Relaxed structures: Pm-3m YZn(110) on F-43m SiC(110)

3 cells of YZn(110) on 4 of SiC(110), with [1-11] along [1-10]; the film is strained by +0.0% and +0.0% in the plane and +0.1% along its normal. The learned potential PET-MAD placed the film on the substrate, for up to three pairs of terminations. DFT then relaxed up to 6 Å on each side of the interface, with the rest of the substrate held and the rest of the film rigid, and the same atoms of each slab alone.

The interface (48 C, 48 Si, 15 Y and 15 Zn atoms), relaxed in r2SCAN+rVV10:
126
Lattice="6.1523 0 0 0 8.7007 0 0 0 43.2" pbc="T T F"
C 3.074 1.129 7.139
C 6.15 1.129 7.139
C 3.074 5.479 7.139
C 6.15 5.479 7.139
Si 1.534 1.952 7.376
Si 4.611 1.952 7.376
Si 1.534 6.303 7.376
Si 4.611 6.303 7.376
Si 3.075 0.003 8.608
Si 6.151 0.003 8.608
C 1.536 3.291 8.646
C 4.612 3.291 8.646
Si 3.075 4.353 8.608
Si 6.151 4.353 8.608
C 1.536 7.641 8.646
C 4.612 7.641 8.646
C 3.075 1.085 10.19
C 6.151 1.085 10.19
Si 1.537 2.173 10.216
Si 4.613 2.173 10.216
C 3.075 5.435 10.19
C 6.151 5.435 10.19
Si 1.537 6.523 10.216
Si 4.613 6.523 10.216
Si 3.075 0.003 11.73
Si 6.151 0.003 11.73
C 1.536 3.267 11.735
C 4.613 3.267 11.735
Si 3.075 4.353 11.73
Si 6.151 4.353 11.73
C 1.536 7.617 11.735
C 4.613 7.617 11.735
C 0 1.088 13.269
C 3.076 1.088 13.269
Si 1.538 2.175 13.269
Si 4.614 2.175 13.269
C 0 5.438 13.269
C 3.076 5.438 13.269
Si 1.538 6.526 13.269
Si 4.614 6.526 13.269
Si 0 0 14.807
Si 3.076 0 14.807
C 1.538 3.263 14.807
C 4.614 3.263 14.807
Si 0 4.35 14.807
Si 3.076 4.35 14.807
C 1.538 7.613 14.807
C 4.614 7.613 14.807
C 0 1.088 16.345
C 3.076 1.088 16.345
Si 1.538 2.175 16.345
Si 4.614 2.175 16.345
C 0 5.438 16.345
C 3.076 5.438 16.345
Si 1.538 6.526 16.345
Si 4.614 6.526 16.345
Si 0 0 17.883
Si 3.076 0 17.883
C 1.538 3.263 17.883
C 4.614 3.263 17.883
Si 0 4.35 17.883
Si 3.076 4.35 17.883
C 1.538 7.613 17.883
C 4.614 7.613 17.883
C 0.001 1.086 19.417
C 3.073 1.087 19.415
Si 1.537 2.18 19.427
Si 4.614 2.172 19.424
C 3.078 5.435 19.425
C 6.148 5.438 19.422
Si 1.538 6.519 19.419
Si 4.612 6.524 19.43
Si 0.004 8.689 20.947
Si 3.066 8.686 20.937
C 1.537 3.283 20.972
C 4.615 3.255 20.97
Si 3.089 4.353 20.97
Si 6.139 4.353 20.957
C 1.534 7.589 20.96
C 4.61 7.609 20.983
C 3.062 1.108 22.438
C 0.013 1.093 22.455
Si 1.525 2.195 22.51
Si 4.616 2.154 22.512
C 3.092 5.43 22.527
C 6.131 5.436 22.515
Si 1.544 6.484 22.512
Si 4.613 6.561 22.57
Si 3.022 0.022 23.939
Si 0.126 0.002 23.98
Si 6.083 4.24 23.962
Si 3.063 4.273 24.037
C 1.562 7.538 24.013
C 1.508 3.202 24.113
C 4.584 3.171 24.084
C 4.65 7.71 24.144
Zn 1.659 1.421 25.603
Zn 5.981 6.64 25.661
Y 4.723 1.335 25.927
Y 2.969 6.955 26.022
Zn 4.428 4.297 26.127
Y 1.331 4.16 26.398
Y 0.984 8.662 28.442
Zn 6.128 2.771 28.625
Y 5.188 5.745 28.593
Zn 4.038 8.55 28.587
Y 3.151 2.802 28.67
Zn 2.15 5.778 28.727
Zn 2.078 1.342 31.1
Y 5.154 1.342 31.1
Y 1.052 4.242 31.1
Zn 4.129 4.242 31.1
Zn 0.027 7.142 31.1
Y 3.103 7.142 31.1
Zn 0.033 2.793 33.64
Y 3.107 2.795 33.592
Zn 2.084 5.694 33.64
Y 5.158 5.695 33.592
Y 1.056 8.595 33.592
Zn 4.135 8.594 33.64
Zn 2.083 1.336 36.034
Zn 4.134 4.237 36.034
Zn 0.033 7.137 36.034
Y 5.157 1.336 36.087
Y 1.055 4.237 36.087
Y 3.106 7.137 36.087

The strained slab of Pm-3m YZn(110) alone (15 Y and 15 Zn atoms), relaxed in r2SCAN+rVV10:
30
Lattice="6.1523 0 0 0 8.7007 0 0 0 23.04" pbc="T T F"
Y 5.143 1.258 6.527
Y 1.042 4.157 6.525
Y 3.09 7.058 6.527
Zn 2.069 1.256 6.593
Zn 4.119 4.155 6.594
Zn 0.016 7.055 6.593
Zn 0.015 2.713 8.975
Y 3.088 2.711 9.039
Zn 2.066 5.612 8.975
Y 5.139 5.612 9.039
Y 1.037 8.512 9.039
Zn 4.116 8.512 8.975
Zn 2.059 1.262 11.527
Y 5.135 1.262 11.527
Y 1.034 4.162 11.527
Zn 4.11 4.162 11.527
Zn 0.008 7.063 11.527
Y 3.085 7.063 11.527
Y 3.088 2.716 14.019
Y 5.139 5.616 14.019
Y 1.038 8.516 14.019
Zn 0.014 2.714 14.067
Zn 2.065 5.614 14.067
Zn 4.116 8.514 14.067
Zn 2.065 1.257 16.461
Y 5.138 1.257 16.515
Y 1.036 4.157 16.515
Zn 4.115 4.157 16.461
Zn 0.014 7.057 16.461
Y 3.087 7.057 16.515
